Relaxed structures: Pm-3m ZrRu(110) on Pnma LaLuO3(100)

3 cells of ZrRu(110) on 1 of LaLuO3(100), with [1-11] along [001]; the film is strained by +4.1% and +2.5% in the plane and −3.0% along its normal. The learned potential PET-MAD placed the film on the substrate, for up to three pairs of terminations. DFT then relaxed up to 6 Å on each side of the interface, with the rest of the substrate held and the rest of the film rigid, and the same atoms of each slab alone.

The interface (14 La, 14 Lu, 42 O, 15 Ru and 15 Zr atoms), relaxed in r2SCAN+rVV10:
100
Lattice="5.7778 0 0 0 8.2952 0 0 0 44.8" pbc="T T F"
O 3.693 0.135 7.167
O 3.691 4.013 7.167
O 0.62 2.074 7.712
La 2.971 6.224 7.81
Lu 5.632 0.097 8.065
Lu 5.629 4.053 8.063
La 2.863 2.075 8.17
O 5.24 6.221 8.219
O 1.671 4.697 9.205
O 1.673 7.745 9.204
O 4.712 0.478 9.889
O 4.71 3.668 9.888
O 2.211 2.074 10.671
La 0.128 6.221 10.657
Lu 2.869 0.005 10.969
Lu 2.869 4.143 10.97
O 3.552 6.222 11.225
La 5.707 2.074 11.33
O 1.131 4.659 12.177
O 1.131 7.784 12.177
O 4.02 0.511 12.805
O 4.02 3.636 12.805
O 0.673 2.074 13.698
La 2.809 6.221 13.691
Lu 0 0 13.98
Lu 0 4.148 13.98
La 2.969 2.074 14.269
O 5.105 6.221 14.262
O 1.758 4.659 15.155
O 1.758 7.784 15.155
O 4.647 0.511 15.783
O 4.647 3.636 15.783
O 2.216 2.074 16.677
La 0.08 6.221 16.669
Lu 2.889 0 16.958
Lu 2.889 4.148 16.958
La 5.698 2.074 17.247
O 3.562 6.221 17.24
O 1.131 4.659 18.133
O 1.131 7.784 18.133
O 4.02 0.511 18.761
O 4.02 3.636 18.761
La 2.809 6.221 19.647
O 0.673 2.074 19.655
Lu 0 0 19.936
Lu 0 4.148 19.936
La 2.969 2.074 20.225
O 5.105 6.221 20.218
O 1.758 4.659 21.111
O 1.758 7.784 21.111
O 4.684 0.539 21.749
O 4.638 3.586 21.724
O 2.211 2.057 22.62
La 0.059 6.22 22.728
Lu 2.92 0.035 22.87
Lu 2.868 4.101 22.856
O 3.471 6.21 23.035
La 5.676 2.094 23.236
O 1.043 4.395 23.984
O 1.238 7.992 24.15
O 4.129 0.524 24.726
O 4.017 3.619 24.692
O 5.236 6.247 25.342
La 2.922 6.194 25.402
Lu 5.713 4.284 25.882
Lu 0.082 8.164 25.907
La 2.835 2.105 26.141
O 0.3 2.068 26.303
O 1.921 4.475 26.611
O 2.148 7.715 27.026
Zr 5.712 2.097 28.492
Zr 1.894 4.793 28.604
Zr 3.672 7.638 28.656
Ru 4.754 4.855 28.793
Ru 0.758 7.822 28.779
Ru 2.87 2.131 28.919
Zr 5.708 6.27 30.84
Zr 1.81 0.748 30.925
Ru 4.735 0.712 30.921
Ru 0.892 3.486 30.927
Zr 3.821 3.513 30.898
Ru 2.806 6.308 30.904
Ru 2.811 2.125 33.125
Zr 5.7 2.125 33.125
Zr 1.848 4.891 33.125
Ru 4.737 4.891 33.125
Ru 0.885 7.656 33.125
Zr 3.774 7.656 33.125
Zr 1.853 0.748 35.396
Ru 4.738 0.741 35.389
Ru 0.886 3.506 35.389
Zr 3.778 3.513 35.396
Ru 2.812 6.272 35.389
Zr 5.705 6.278 35.396
Ru 2.819 2.124 37.414
Ru 4.745 4.889 37.414
Ru 0.893 7.654 37.414
Zr 5.703 2.135 37.608
Zr 1.851 4.899 37.608
Zr 3.777 7.665 37.608

The strained slab of Pm-3m ZrRu(110) alone (15 Ru and 15 Zr atoms), relaxed in r2SCAN+rVV10:
30
Lattice="5.7778 0 0 0 8.2952 0 0 0 22.4" pbc="T T F"
Zr 5.725 2.126 6.752
Zr 1.874 4.891 6.753
Zr 3.8 7.657 6.751
Ru 2.847 2.104 6.944
Ru 4.772 4.869 6.944
Ru 0.92 7.635 6.944
Zr 1.868 0.733 8.966
Ru 4.762 0.736 8.973
Ru 0.911 3.501 8.973
Zr 3.794 3.498 8.967
Ru 2.836 6.266 8.974
Zr 5.72 6.264 8.966
Ru 2.832 2.116 11.206
Zr 5.721 2.116 11.206
Zr 1.869 4.881 11.206
Ru 4.758 4.881 11.206
Ru 0.906 7.646 11.206
Zr 3.795 7.646 11.206
Zr 1.873 0.739 13.476
Ru 4.758 0.732 13.469
Ru 0.906 3.497 13.469
Zr 3.799 3.504 13.476
Ru 2.832 6.262 13.469
Zr 5.725 6.269 13.476
Ru 2.839 2.115 15.494
Ru 4.765 4.88 15.494
Ru 0.913 7.645 15.494
Zr 5.723 2.125 15.688
Zr 1.872 4.89 15.688
Zr 3.798 7.655 15.688
